Relaxed structures from a DFT study of these cases:
- a regular Si-Si bond with added 2 H near the interface of Si4O5N2 on Si(001)
- a regular Si-Si bond near the interface of Si4O5N2 on Si(001)

They can include metastable forms and reference structures, such as a clean host or a free molecule. Learned potentials proposed many of the starting structures, and made any amorphous part.

A periodic cell (H8N22O54Si154, charge +2), relaxed in r2SCAN:
238
Lattice="11.5491 0 0 0 11.5491 0 -0.5436 -0.5228 28.8671" pbc="T T T"
O 10.91 7.3 0.173
O 0.397 11.345 0.293
O 3.307 11.321 0.32
Si 10.303 11.417 0.486
Si 2.197 3.549 0.642
Si 9.294 3.847 0.582
O 5.156 6.019 0.587
Si 4.573 7.528 0.649
Si 4.948 11.248 0.622
Si 5.206 3.28 0.823
Si 9.462 7.445 1.007
Si 2.272 7.583 1.002
Si 1.847 11.345 1.11
Si 9.559 1.784 1.804
O 5.549 8.064 1.843
Si 9.547 9.581 1.949
Si 5.472 5.232 2.031
Si 1.786 5.52 2.002
Si 5.488 1.451 2.131
Si 1.835 1.82 2.222
Si 9.365 5.517 2.236
Si 5.532 9.657 2.28
Si 1.817 9.416 2.367
Si 7.584 1.714 3.254
Si 11.351 1.852 3.4
Si 7.38 5.605 3.417
Si 11.401 5.554 3.411
Si 7.615 9.649 3.379
Si 3.64 5.554 3.487
Si 11.335 9.45 3.498
Si 3.696 1.718 3.619
Si 3.685 9.56 3.729
Si 7.494 3.644 4.72
Si 7.494 7.609 4.693
Si 7.581 -0.072 4.808
Si 11.378 3.7 4.841
Si 11.354 7.491 4.792
Si 11.36 11.44 4.768
Si 3.696 3.682 4.897
Si 3.694 7.504 4.855
Si 3.639 11.441 5.04
Si 9.415 3.698 6.141
Si 9.407 7.523 6.115
Si 1.744 3.678 6.217
Si 5.64 3.667 6.196
Si 1.732 7.526 6.166
Si 5.635 7.548 6.166
Si 1.663 11.427 6.237
Si 5.657 11.418 6.209
Si 9.476 11.434 6.179
Si 9.457 1.793 7.545
Si 5.648 5.62 7.533
Si 9.418 5.624 7.52
Si 1.706 9.464 7.514
Si 5.615 9.468 7.532
Si 9.445 9.463 7.488
Si 1.721 1.776 7.589
Si 5.624 1.765 7.573
Si 1.743 5.622 7.557
Si 3.646 9.485 8.846
Si 3.676 1.75 8.894
Si 7.54 1.766 8.913
Si 11.364 1.775 8.934
Si 3.697 5.626 8.893
Si 7.533 5.623 8.929
Si 11.353 5.625 8.904
Si 7.54 9.464 8.885
Si 11.356 9.473 8.881
Si 3.661 -0.174 10.247
Si 3.683 3.672 10.236
Si 3.662 7.588 10.232
Si -0.176 -0.169 10.279
Si 7.538 -0.167 10.256
Si -0.178 3.691 10.27
Si 7.523 3.682 10.261
Si -0.179 7.577 10.254
Si 7.534 7.562 10.275
Si 1.765 -0.175 11.646
Si 5.591 -0.156 11.586
Si 9.447 -0.17 11.635
Si 9.441 3.635 11.6
Si 1.768 3.652 11.608
Si 5.592 3.678 11.608
Si 1.747 7.555 11.628
Si 5.576 7.646 11.599
Si 9.47 7.587 11.627
Si 9.492 5.59 12.85
Si 5.527 5.679 12.848
Si 1.741 5.582 12.937
Si 1.747 1.747 13.023
Si 5.596 1.732 12.966
Si 9.418 1.733 13.011
Si 1.807 9.462 13.042
Si 9.443 9.496 13.046
Si 5.669 9.553 13.041
Si 7.513 5.751 14.028
Si -0.188 5.408 14.27
Si 3.647 5.639 14.317
Si -0.204 1.663 14.37
Si 7.481 1.71 14.373
Si 3.702 1.779 14.359
Si -0.151 9.456 14.36
Si 3.762 9.555 14.423
Si 7.565 9.64 14.507
Si 7.322 3.845 15.281
Si -0.265 7.392 15.462
Si 7.511 7.542 15.544
Si 3.686 3.724 15.721
Si 4.021 7.562 15.67
Si -0.203 -0.232 15.817
Si 3.753 -0.073 15.824
Si 11.197 3.524 15.793
Si 7.621 -0.01 16.065
H 2.722 7.8 16.571
Si 9.028 3.847 16.774
Si 5.644 4.421 16.834
Si 9.407 7.077 16.797
H 1.72 1.695 16.986
Si 1.717 3.366 16.968
Si 5.847 6.765 16.98
Si 1.742 0.061 17.054
Si 1.328 7.193 17.08
Si 5.59 -0.029 17.334
N 9.278 5.416 17.422
Si 9.67 -0.029 17.498
H 1.828 5.87 17.527
O 8.296 2.741 17.799
O 5.344 10.112 18.201
O 1.125 8.232 18.287
O 6.054 3.951 18.378
N 9.724 7.635 18.415
O 10.266 1.131 18.532
N 5.649 1.348 18.455
O 1.98 3.596 18.548
O 6.32 6.983 18.519
O 9.464 10.241 18.471
Si 6.905 2.588 18.648
Si 9.687 6.005 18.964
O 11.149 5.487 19.436
Si 9.371 8.946 19.442
Si 1.846 -0.011 19.465
O 3.358 8.701 19.511
N 3.563 -0.084 19.618
Si 4.415 9.947 19.551
Si 4.551 1.329 19.836
Si 1.755 8.49 19.774
Si 7.147 7.055 19.93
N 1.03 1.499 19.998
N 7.793 8.663 20.044
Si 10.84 1.346 20.06
O 7.415 2.309 20.14
Si 1.93 3.028 20.093
N 8.486 5.908 20.143
N 1.2 10.087 20.205
N 3.489 2.524 20.613
O 1.352 7.134 20.637
O 7.542 -0.31 20.817
Si 0.439 5.729 20.817
O 10.386 9.047 20.757
O 5.391 9.687 20.805
O 10.536 0.026 20.926
O 10.14 2.545 20.894
O 1.341 4.331 20.941
H 6.119 6.817 20.941
Si 6.996 9.74 21.098
Si 7.06 1.177 21.275
Si -0.158 10.25 21.262
N 5.377 1.16 21.375
Si 9.016 5.651 21.764
N 10.757 5.881 22.03
H 2.919 0.512 22.107
Si 3.894 1.607 22.124
Si 9.265 2.684 22.291
O 8.623 4.162 22.252
O 8.021 1.646 22.479
O 8.092 6.726 22.536
O 7.292 9.28 22.627
O 0.438 10.439 22.752
Si 7.219 7.82 23.342
O 5.636 7.425 23.37
O 10.218 2.439 23.556
O 3.953 2.053 23.679
Si 10.971 6.173 23.735
H 1.171 4.642 23.805
O 10.823 7.757 24.073
Si 0.991 10.925 24.237
H 7.078 4.372 24.341
N 0.865 5.461 24.317
O 3.225 8.101 24.338
O 2.512 -0.056 24.376
O 9.636 5.55 24.434
O 0.079 0.602 24.737
Si 4.701 7.512 24.696
Si 3.58 1.038 24.95
N 7.841 7.749 24.93
Si 10.473 1.696 24.975
N 7.108 4.956 25.166
N 0.879 9.498 25.155
Si 8.384 6.083 25.328
O 4.914 0.266 25.432
O 4.595 6.025 25.373
Si 10.905 8.767 25.354
O 9.791 9.932 25.414
O 9.18 0.934 25.579
Si 2.202 8.514 25.553
N 5.38 8.616 25.826
O 10.925 2.844 25.998
Si 1.354 5.557 25.979
Si 7.06 8.831 26.047
N 7.271 10.551 26.023
O 3.023 1.952 26.156
Si 5.73 5.144 26.166
O 1.806 7.088 26.214
Si 8.895 11.026 26.231
O 2.481 4.475 26.399
Si 5.937 -0.082 26.663
O 10.867 7.926 26.727
O 2.967 9.39 26.66
N 5.1 3.67 26.792
N 8.875 6.149 26.949
Si 3.406 3.293 27.024
N 0.015 5.274 27.028
Si 4.459 9.101 27.178
O 6.497 1.297 27.302
Si -0.397 3.641 27.376
O 6.293 6.036 27.413
Si 10.459 6.521 27.438
O 7.461 8.379 27.56
O 9.234 11.027 27.821
Si 6.09 2.754 27.923
N 5.109 10.536 27.888
Si 7.625 6.79 27.951
O 0.738 2.825 28.176
O 4.378 7.887 28.222
O 9.926 3.64 28.395
O 7.453 3.445 28.455
H 1.208 7.317 28.517
N 3.198 2.988 28.736

A periodic cell (H8N22O54Si154, charge +2), relaxed in r2SCAN:
238
Lattice="11.5491 0 0 0 11.5491 0 -0.5436 -0.5228 28.8671" pbc="T T T"
O 10.913 7.294 0.169
O 0.396 11.35 0.323
O 3.31 11.331 0.353
Si 10.298 11.425 0.486
Si 2.199 3.551 0.634
Si 9.296 3.851 0.566
O 5.155 6.02 0.601
Si 4.584 7.535 0.649
Si 4.957 11.26 0.614
Si 5.204 3.278 0.809
Si 9.464 7.446 0.992
Si 2.279 7.586 1
Si 1.847 11.352 1.125
Si 9.557 1.793 1.818
O 5.561 8.076 1.842
Si 5.475 5.231 2.038
Si 1.793 5.524 2.021
Si 9.541 9.579 1.959
Si 5.497 1.463 2.144
Si 1.833 1.836 2.245
Si 9.374 5.522 2.234
Si 5.535 9.661 2.3
Si 1.815 9.407 2.385
Si 7.589 1.721 3.269
Si 11.349 1.861 3.411
Si 7.39 5.602 3.42
Si 11.403 5.555 3.417
Si 7.617 9.658 3.398
Si 3.645 5.547 3.497
Si 11.329 9.465 3.506
Si 3.7 1.721 3.624
Si 3.679 9.561 3.742
Si 7.498 3.652 4.74
Si 7.499 7.611 4.705
Si 7.585 -0.064 4.829
Si 11.361 7.498 4.805
Si 11.363 11.447 4.792
Si 3.696 3.683 4.92
Si 11.377 3.709 4.863
Si 3.701 7.499 4.874
Si 3.645 11.44 5.059
Si 9.41 7.534 6.124
Si 9.475 -0.101 6.2
Si 1.745 3.683 6.234
Si 5.643 3.673 6.211
Si 9.417 3.704 6.16
Si 1.736 7.535 6.179
Si 5.642 7.554 6.179
Si 5.661 11.431 6.227
Si 1.666 -0.11 6.257
Si 5.643 5.626 7.548
Si 9.426 5.634 7.532
Si 1.719 9.471 7.534
Si 5.619 9.479 7.547
Si 9.451 9.474 7.502
Si 1.727 1.786 7.615
Si 5.623 1.777 7.595
Si 9.459 1.804 7.571
Si 1.746 5.628 7.573
Si 3.68 1.762 8.922
Si 7.538 1.776 8.935
Si 3.698 5.639 8.91
Si 7.537 5.633 8.933
Si 11.356 5.64 8.918
Si 3.656 9.495 8.869
Si 7.543 9.48 8.895
Si 11.358 9.486 8.895
Si 11.365 1.787 8.956
Si -0.165 -0.158 10.294
Si 3.668 -0.163 10.272
Si 7.532 -0.155 10.275
Si -0.168 3.708 10.286
Si 3.685 3.689 10.258
Si 7.527 3.699 10.274
Si -0.166 7.589 10.265
Si 3.662 7.595 10.252
Si 7.531 7.573 10.268
Si 5.591 -0.162 11.626
Si 9.449 -0.155 11.641
Si 1.772 3.678 11.635
Si 5.6 3.702 11.628
Si 9.448 3.655 11.618
Si 9.463 7.601 11.615
Si 5.586 7.651 11.608
Si 1.768 -0.166 11.671
Si 1.75 7.576 11.658
Si 9.499 5.622 12.854
Si 5.51 5.699 12.872
Si 9.445 1.745 13.023
Si 1.761 1.763 13.031
Si 5.599 1.752 12.975
Si 1.755 5.606 12.965
Si 9.433 9.503 13.03
Si 1.813 9.481 13.077
Si 5.637 9.532 13.074
Si 7.517 5.783 14.041
Si -0.192 5.478 14.288
Si -0.182 1.704 14.401
Si 7.496 1.727 14.378
Si 3.713 1.825 14.381
Si 3.659 5.713 14.361
Si -0.184 9.47 14.355
Si 3.753 9.521 14.498
Si 7.561 9.63 14.504
Si 7.326 3.867 15.278
Si -0.15 7.444 15.512
Si 7.526 7.554 15.582
Si 3.658 3.777 15.709
Si -0.168 -0.214 15.795
Si 3.749 -0.041 15.799
Si -0.298 3.591 15.784
Si 3.758 7.57 15.871
Si 7.627 -0.013 16.051
Si 9.059 3.859 16.757
Si 5.633 4.45 16.814
Si 9.482 7.091 16.787
Si 1.677 7.16 16.924
H 1.765 1.804 17
Si 1.74 3.302 17.003
Si 5.78 6.814 16.957
H 1.953 9.628 17.02
Si 1.79 11.114 17.031
H 1.756 5.698 17.201
Si 5.581 -0.032 17.317
N 9.314 5.426 17.405
Si 9.698 -0.038 17.477
O 8.302 2.758 17.773
O 5.353 10.108 18.188
O 6.054 3.955 18.349
O 1.278 7.883 18.325
N 5.657 1.345 18.439
N 9.769 7.632 18.415
O 9.494 10.229 18.446
O 10.247 1.127 18.52
O 6.306 6.973 18.5
Si 6.908 2.595 18.621
O 1.994 3.683 18.577
Si 9.721 6.004 18.956
Si 1.851 -0.069 19.377
Si 9.395 8.939 19.427
O 11.151 5.451 19.465
Si 4.43 9.93 19.546
N 3.57 -0.107 19.608
O 3.412 8.66 19.559
Si 4.552 1.309 19.814
Si 1.806 8.383 19.761
N 1.055 1.466 19.926
Si 7.152 7.056 19.891
Si 10.874 1.32 20.029
N 7.808 8.661 20.01
O 7.422 2.312 20.116
Si 1.936 3.015 20.067
N 8.495 5.914 20.122
N 1.211 10 20.138
N 3.494 2.504 20.603
O 1.377 7.093 20.735
O 7.574 -0.312 20.799
Si 0.459 5.693 20.83
O 10.377 9.029 20.765
O 5.421 9.698 20.799
O 10.592 -0.004 20.9
O 10.168 2.509 20.884
H 6.148 6.828 20.93
O 1.332 4.277 20.984
Si 7.023 9.738 21.069
Si 7.071 1.172 21.243
Si -0.114 10.205 21.214
N 5.39 1.145 21.357
Si 9.021 5.636 21.735
N 10.755 5.86 22.036
H 2.938 0.486 22.107
Si 3.903 1.59 22.098
O 8.633 4.145 22.226
Si 9.276 2.668 22.259
O 8.03 1.636 22.456
O 8.1 6.685 22.558
O 7.321 9.264 22.602
O 0.485 10.4 22.717
Si 7.233 7.811 23.317
O 5.644 7.427 23.369
O 10.21 2.441 23.55
O 3.961 2.039 23.664
H 1.27 4.73 23.745
Si 10.966 6.158 23.723
O 10.806 7.742 24.08
Si 0.999 10.902 24.196
H 7.074 4.381 24.334
N 0.866 5.46 24.319
O 3.227 8.1 24.345
O 2.516 -0.072 24.382
O 9.653 5.53 24.465
O 0.073 0.574 24.694
Si 4.707 7.515 24.685
Si 3.583 1.032 24.925
Si 10.486 1.682 24.945
N 7.84 7.746 24.922
N 0.879 9.489 25.148
N 7.111 4.95 25.17
Si 8.389 6.082 25.316
Si 10.907 8.757 25.346
O 4.915 0.264 25.435
O 4.598 6.031 25.376
O 9.791 9.921 25.428
O 9.197 0.934 25.587
Si 2.199 8.508 25.553
N 5.383 8.62 25.824
O 10.963 2.812 25.987
Si 1.354 5.556 25.969
Si 7.066 8.83 26.032
N 7.278 10.553 26.028
O 3.031 1.945 26.146
Si 5.733 5.149 26.159
O 1.815 7.083 26.231
Si 8.903 11.026 26.226
O 2.479 4.474 26.409
Si 5.942 -0.081 26.653
O 10.874 7.926 26.732
O 2.962 9.383 26.672
N 5.1 3.673 26.792
N 8.87 6.15 26.948
Si 3.407 3.287 27.002
N 0.013 5.267 27.022
Si 4.46 9.103 27.169
O 6.502 1.296 27.308
Si -0.398 3.632 27.351
O 6.288 6.03 27.422
Si 10.458 6.518 27.425
O 7.456 8.382 27.556
O 9.237 11.032 27.826
Si 6.089 2.755 27.909
Si 7.622 6.795 27.938
N 5.107 10.54 27.89
O 0.724 2.828 28.191
O 4.388 7.899 28.232
O 9.912 3.617 28.363
O 7.437 3.45 28.474
H 1.205 7.321 28.521
N 3.196 2.981 28.732

A periodic cell (H8N22O54Si154, charge +4), relaxed in r2SCAN:
238
Lattice="11.5491 0 0 0 11.5491 0 -0.5436 -0.5228 28.8671" pbc="T T T"
O 10.907 7.3 0.166
O 0.391 11.356 0.336
O 3.306 11.339 0.369
Si 10.292 11.433 0.486
Si 2.187 3.556 0.639
Si 9.288 3.856 0.555
O 5.162 6.024 0.608
Si 4.586 7.538 0.648
Si 4.953 11.277 0.617
Si 5.192 3.281 0.805
Si 9.459 7.451 0.99
Si 2.279 7.586 0.999
Si 1.84 11.36 1.133
Si 9.549 1.803 1.818
O 5.568 8.092 1.831
Si 5.476 5.237 2.045
Si 1.787 5.53 2.034
Si 9.53 9.583 1.959
Si 5.495 1.477 2.16
Si 9.375 5.524 2.231
Si 1.824 1.847 2.262
Si 5.535 9.665 2.316
Si 1.806 9.401 2.39
Si 7.59 1.728 3.275
Si 11.337 1.87 3.413
Si 7.394 5.602 3.421
Si 11.396 5.559 3.422
Si 7.615 9.665 3.407
Si 3.642 5.545 3.502
Si 11.316 9.476 3.504
Si 3.695 1.727 3.631
Si 3.667 9.565 3.744
Si 7.494 3.658 4.747
Si 7.496 7.614 4.706
Si 7.583 -0.058 4.834
Si 11.355 7.505 4.807
Si 11.355 11.454 4.793
Si 3.692 3.688 4.933
Si 11.369 3.716 4.871
Si 3.698 7.5 4.879
Si 3.642 11.441 5.064
Si 9.402 7.545 6.128
Si 9.47 -0.092 6.204
Si 1.738 3.688 6.239
Si 5.643 3.675 6.219
Si 9.409 3.708 6.168
Si 1.729 7.545 6.178
Si 5.64 7.563 6.181
Si 5.659 11.435 6.229
Si 1.657 -0.101 6.255
Si 5.636 5.633 7.548
Si 9.417 5.641 7.532
Si 1.713 9.482 7.531
Si 9.445 9.486 7.504
Si 1.721 1.79 7.618
Si 5.618 1.776 7.599
Si 9.451 1.806 7.577
Si 1.74 5.637 7.573
Si 5.615 9.487 7.551
Si 3.675 1.766 8.923
Si 7.531 1.771 8.942
Si 3.693 5.647 8.91
Si 7.529 5.645 8.936
Si 11.348 5.647 8.915
Si 3.647 9.505 8.867
Si 7.538 9.499 8.903
Si 11.351 9.496 8.893
Si 11.358 1.791 8.958
Si 3.657 7.606 10.245
Si -0.176 -0.151 10.3
Si 3.656 -0.157 10.277
Si 7.521 -0.148 10.309
Si -0.178 3.713 10.283
Si 3.678 3.694 10.255
Si 7.512 3.7 10.265
Si -0.174 7.598 10.258
Si 7.529 7.591 10.268
Si 1.764 3.674 11.625
Si 5.593 3.709 11.624
Si 9.431 3.658 11.604
Si 1.742 7.576 11.642
Si 9.462 7.618 11.617
Si 5.581 7.682 11.597
Si 1.755 -0.161 11.675
Si 5.562 -0.146 11.651
Si 9.452 -0.143 11.668
Si 9.474 5.624 12.832
Si 5.538 5.724 12.839
Si 1.753 5.605 12.945
Si 1.734 1.769 13.04
Si 5.561 1.775 13
Si 9.434 1.774 13.04
Si 1.801 9.474 13.066
Si 5.612 9.54 13.1
Si 9.44 9.506 13.057
Si 7.515 5.797 14.045
Si -0.213 5.436 14.241
Si 3.688 5.721 14.295
Si -0.193 1.703 14.428
Si 7.475 1.731 14.374
Si 3.662 1.814 14.408
Si -0.162 9.444 14.377
Si 3.706 9.492 14.514
Si 7.553 9.653 14.504
Si 7.31 3.869 15.269
Si -0.132 7.38 15.493
Si 7.492 7.586 15.593
Si 3.613 3.822 15.685
Si -0.195 -0.233 15.806
Si 3.728 -0.078 15.81
Si 11.238 3.598 15.834
Si 3.735 7.518 15.873
Si 7.611 -0.002 16.057
Si 9.461 7.054 16.706
Si 9.019 3.865 16.761
Si 5.611 4.457 16.787
Si 1.681 4.435 16.927
Si 1.679 6.935 16.905
Si 1.738 0.187 17.017
Si 5.759 6.807 16.96
H 1.705 1.689 17.057
Si 5.568 -0.041 17.306
N 9.262 5.453 17.425
Si 9.67 -0.039 17.47
O 8.268 2.791 17.804
O 1.265 7.84 18.247
O 5.348 10.095 18.178
O 5.972 3.939 18.343
H 10.96 7.832 18.337
N 5.63 1.327 18.447
N 9.947 7.651 18.446
O 9.505 10.208 18.448
O 10.219 1.12 18.526
O 6.27 6.949 18.517
Si 6.862 2.597 18.626
O 2.27 3.741 18.573
H 3.238 3.868 18.55
Si 9.719 5.941 18.966
Si 1.844 -0.083 19.345
O 11.167 5.417 19.445
O 3.399 8.632 19.491
Si 9.368 8.987 19.488
Si 4.421 9.904 19.521
N 3.551 -0.14 19.62
Si 1.804 8.365 19.703
Si 4.551 1.258 19.83
N 1.035 1.498 19.918
Si 7.114 7.03 19.9
Si 10.845 1.33 20.027
N 7.791 8.636 19.98
O 7.374 2.32 20.123
Si 1.935 2.964 20.149
N 8.503 5.936 20.114
N 1.178 9.973 20.061
N 3.506 2.488 20.611
O 1.364 7.076 20.673
O 7.557 -0.327 20.759
Si 0.443 5.69 20.841
O 10.367 9.038 20.793
O 5.403 9.652 20.775
O 10.614 -0.003 20.896
O 10.146 2.516 20.879
O 1.317 4.265 20.949
H 6.13 6.798 20.951
Si 7 9.728 21.053
Si 7.064 1.157 21.239
Si -0.091 10.209 21.214
N 5.382 1.098 21.368
Si 9.009 5.646 21.751
N 10.748 5.864 22.028
H 2.918 0.494 22.11
Si 3.915 1.566 22.128
O 8.606 4.15 22.199
Si 9.256 2.674 22.263
O 8.029 1.618 22.443
O 8.083 6.711 22.528
O 7.32 9.266 22.575
O 0.556 10.395 22.682
Si 7.221 7.823 23.323
O 5.634 7.446 23.363
O 10.192 2.472 23.549
O 3.974 2.037 23.676
Si 10.961 6.168 23.732
H 1.113 4.597 23.833
O 10.816 7.751 24.071
Si 1.012 10.908 24.189
H 7.061 4.377 24.339
N 0.857 5.454 24.31
O 3.223 8.117 24.338
O 2.523 -0.062 24.384
O 9.623 5.542 24.427
O 0.061 0.582 24.625
Si 4.699 7.528 24.687
Si 3.586 1.035 24.948
Si 10.488 1.691 24.937
N 7.836 7.757 24.916
N 0.874 9.502 25.139
N 7.097 4.96 25.163
Si 8.375 6.088 25.315
Si 10.903 8.767 25.347
O 4.917 0.269 25.447
O 4.588 6.042 25.369
O 9.787 9.929 25.416
Si 2.195 8.52 25.548
O 9.205 0.942 25.583
N 5.379 8.631 25.824
O 10.997 2.813 25.969
Si 1.345 5.562 25.969
Si 7.062 8.84 26.036
N 7.278 10.562 26.03
O 3.021 1.952 26.153
Si 5.72 5.159 26.159
O 1.797 7.091 26.206
Si 8.905 11.034 26.225
O 2.469 4.479 26.405
Si 5.947 -0.073 26.665
O 10.868 7.929 26.724
O 2.955 9.39 26.671
N 5.089 3.682 26.791
N 8.866 6.154 26.94
Si 3.398 3.297 27.006
N 0.004 5.269 27.021
Si 4.454 9.11 27.171
O 6.505 1.306 27.313
Si -0.403 3.631 27.344
O 6.281 6.042 27.415
Si 10.452 6.522 27.424
O 7.457 8.387 27.554
O 9.245 11.039 27.822
Si 6.079 2.764 27.91
Si 7.617 6.798 27.936
N 5.102 10.547 27.896
O 0.709 2.832 28.201
O 4.378 7.902 28.228
O 9.883 3.6 28.324
O 7.414 3.473 28.488
H 1.205 7.317 28.519
N 3.184 2.991 28.737

A periodic cell (H8N22O54Si154, charge +4), relaxed in r2SCAN:
238
Lattice="11.5491 0 0 0 11.5491 0 -0.5436 -0.5228 28.8671" pbc="T T T"
O 10.904 7.3 0.168
O 0.388 11.352 0.337
O 3.3 11.334 0.37
Si 9.283 3.848 0.546
Si 10.289 11.428 0.494
Si 2.179 3.553 0.648
O 5.15 6.02 0.604
Si 4.576 7.535 0.648
Si 4.947 11.274 0.623
Si 5.18 3.275 0.808
Si 9.457 7.448 0.997
Si 2.272 7.582 1.003
Si 1.836 11.355 1.136
Si 9.546 1.8 1.817
O 5.567 8.087 1.825
Si 5.47 5.233 2.041
Si 1.785 5.526 2.039
Si 9.529 9.579 1.964
Si 5.49 1.472 2.161
Si 9.379 5.515 2.225
Si 1.821 1.841 2.265
Si 5.533 9.659 2.313
Si 1.802 9.397 2.392
Si 7.587 1.723 3.273
Si 11.333 1.865 3.414
Si 7.393 5.594 3.412
Si 11.394 5.552 3.423
Si 7.612 9.658 3.406
Si 3.641 5.541 3.502
Si 11.314 9.469 3.507
Si 3.692 1.721 3.634
Si 3.666 9.557 3.743
Si 7.492 3.653 4.742
Si 7.495 7.605 4.7
Si 7.581 -0.063 4.831
Si 11.353 7.498 4.807
Si 11.353 11.448 4.793
Si 3.69 3.683 4.932
Si 11.366 3.71 4.872
Si 3.696 7.494 4.878
Si 3.64 11.433 5.062
Si 9.399 7.537 6.125
Si 9.468 -0.099 6.2
Si 1.736 3.682 6.238
Si 5.641 3.67 6.215
Si 9.407 3.703 6.166
Si 1.727 7.537 6.177
Si 5.64 7.554 6.176
Si 5.657 11.428 6.225
Si 1.655 -0.11 6.252
Si 5.636 5.627 7.545
Si 9.415 5.634 7.531
Si 1.711 9.474 7.529
Si 5.615 9.479 7.544
Si 9.442 9.479 7.5
Si 1.719 1.783 7.613
Si 5.618 1.77 7.593
Si 9.45 1.8 7.572
Si 1.738 5.63 7.572
Si 3.674 1.757 8.915
Si 7.531 1.764 8.935
Si 3.693 5.64 8.906
Si 7.527 5.639 8.935
Si 11.346 5.64 8.914
Si 3.648 9.496 8.86
Si 7.535 9.491 8.897
Si 11.348 9.488 8.89
Si 11.357 1.784 8.952
Si 3.677 3.684 10.245
Si 3.657 7.6 10.24
Si -0.179 -0.159 10.293
Si 3.657 -0.165 10.267
Si 7.518 -0.156 10.299
Si -0.178 3.704 10.278
Si 7.514 3.69 10.258
Si -0.177 7.591 10.257
Si 7.527 7.586 10.264
Si 5.562 -0.157 11.642
Si 1.766 3.668 11.617
Si 5.592 3.695 11.612
Si 9.432 3.651 11.6
Si 1.743 7.571 11.636
Si 9.457 7.612 11.615
Si 5.58 7.675 11.595
Si 1.756 -0.17 11.663
Si 9.446 -0.153 11.658
Si 9.468 5.616 12.827
Si 5.546 5.707 12.823
Si 1.752 5.599 12.937
Si 1.737 1.758 13.025
Si 5.564 1.763 12.992
Si 9.425 1.762 13.03
Si 1.801 9.471 13.058
Si 5.612 9.537 13.097
Si 9.435 9.504 13.053
Si 7.511 5.782 14.043
Si -0.215 5.455 14.23
Si 3.698 5.72 14.273
Si -0.194 1.698 14.404
Si 7.471 1.724 14.374
Si 3.663 1.81 14.398
Si -0.161 9.429 14.364
Si 3.704 9.482 14.509
Si 7.55 9.628 14.505
Si 7.299 3.857 15.276
Si -0.155 7.387 15.504
Si 7.524 7.557 15.587
Si 3.61 3.822 15.667
Si -0.206 -0.239 15.785
Si 3.742 -0.081 15.809
Si 11.204 3.591 15.793
Si 3.751 7.504 15.857
Si 7.61 -0.014 16.052
Si 9.008 3.871 16.774
Si 1.633 4.472 16.821
Si 5.604 4.466 16.791
Si 9.476 7.09 16.78
Si 1.679 6.953 16.869
Si 1.728 0.206 16.981
Si 5.78 6.818 16.958
H 1.679 1.697 17.126
Si 5.577 -0.056 17.319
N 9.279 5.433 17.417
Si 9.672 -0.05 17.457
O 8.267 2.779 17.826
O 1.374 7.795 18.241
O 5.352 10.089 18.203
H 3.213 3.639 18.337
O 5.957 3.93 18.345
N 9.779 7.639 18.415
O 10.283 1.138 18.499
N 5.627 1.319 18.461
O 2.256 3.693 18.531
O 6.274 6.976 18.515
O 9.496 10.258 18.487
Si 6.857 2.602 18.639
Si 9.69 6.011 18.956
Si 1.884 -0.209 19.273
Si 9.382 8.936 19.424
O 11.132 5.439 19.46
N 3.554 -0.159 19.637
O 3.425 8.625 19.562
Si 4.454 9.882 19.563
Si 1.821 8.325 19.693
Si 4.55 1.247 19.833
Si 7.128 7.065 19.901
Si 10.741 1.319 20.035
N 7.798 8.669 20.012
N 1.181 9.94 20.035
N 1.024 1.528 20.081
Si 2.008 3.106 20.121
N 8.476 5.923 20.128
O 7.337 2.33 20.151
N 3.512 2.508 20.608
O 1.351 7.097 20.704
O 7.57 -0.297 20.809
Si 0.401 5.74 20.835
O 10.366 9.015 20.771
O 5.428 9.689 20.823
O 10.646 -0.013 20.905
O 10.068 2.492 20.9
O 1.338 4.332 20.937
H 6.129 6.841 20.943
H 1.178 1.276 21.074
Si 7.035 9.742 21.089
Si -0.096 10.156 21.19
Si 7.037 1.169 21.271
N 5.351 1.087 21.385
Si 8.985 5.655 21.747
N 10.728 5.861 22.04
H 2.839 0.578 22.106
Si 3.905 1.595 22.138
O 8.582 4.168 22.238
Si 9.203 2.69 22.305
O 7.965 1.652 22.497
O 8.084 6.72 22.553
O 7.336 9.288 22.619
O 0.586 10.386 22.645
Si 7.223 7.834 23.34
O 5.635 7.457 23.37
O 10.18 2.464 23.553
O 3.964 2.042 23.686
Si 10.944 6.169 23.739
H 1.121 4.619 23.825
O 10.797 7.755 24.066
Si 1.013 10.89 24.171
H 7.045 4.396 24.336
N 0.848 5.463 24.313
O 3.218 8.114 24.339
O 2.52 -0.064 24.369
O 9.622 5.54 24.455
O 0.054 0.568 24.579
Si 4.697 7.53 24.691
Si 10.493 1.678 24.938
N 7.83 7.756 24.937
Si 3.577 1.028 24.957
N 0.867 9.493 25.126
N 7.089 4.959 25.174
Si 8.365 6.087 25.329
Si 10.893 8.762 25.345
O 4.912 0.267 25.448
O 4.583 6.043 25.372
O 9.785 9.931 25.422
Si 2.189 8.513 25.548
O 9.214 0.938 25.595
N 5.37 8.634 25.83
O 11.031 2.795 25.96
Si 1.335 5.56 25.973
N 7.273 10.562 26.038
Si 7.053 8.839 26.051
O 3.009 1.945 26.157
Si 5.711 5.16 26.166
O 1.794 7.088 26.214
Si 8.901 11.031 26.235
O 2.457 4.473 26.402
Si 5.941 -0.074 26.671
O 10.863 7.92 26.719
O 2.943 9.395 26.666
N 5.077 3.681 26.794
Si 3.387 3.295 27.011
N -0.007 5.261 27.021
N 8.853 6.153 26.954
Si 4.44 9.113 27.174
O 6.498 1.309 27.312
Si -0.407 3.62 27.338
O 6.27 6.042 27.423
Si 10.443 6.517 27.428
O 7.442 8.388 27.57
O 9.239 11.032 27.83
Si 6.066 2.763 27.915
N 5.092 10.548 27.898
Si 7.606 6.798 27.95
O 0.693 2.831 28.215
O 4.358 7.903 28.227
O 9.855 3.57 28.283
O 7.394 3.475 28.502
H 1.199 7.31 28.521
N 3.172 2.986 28.739
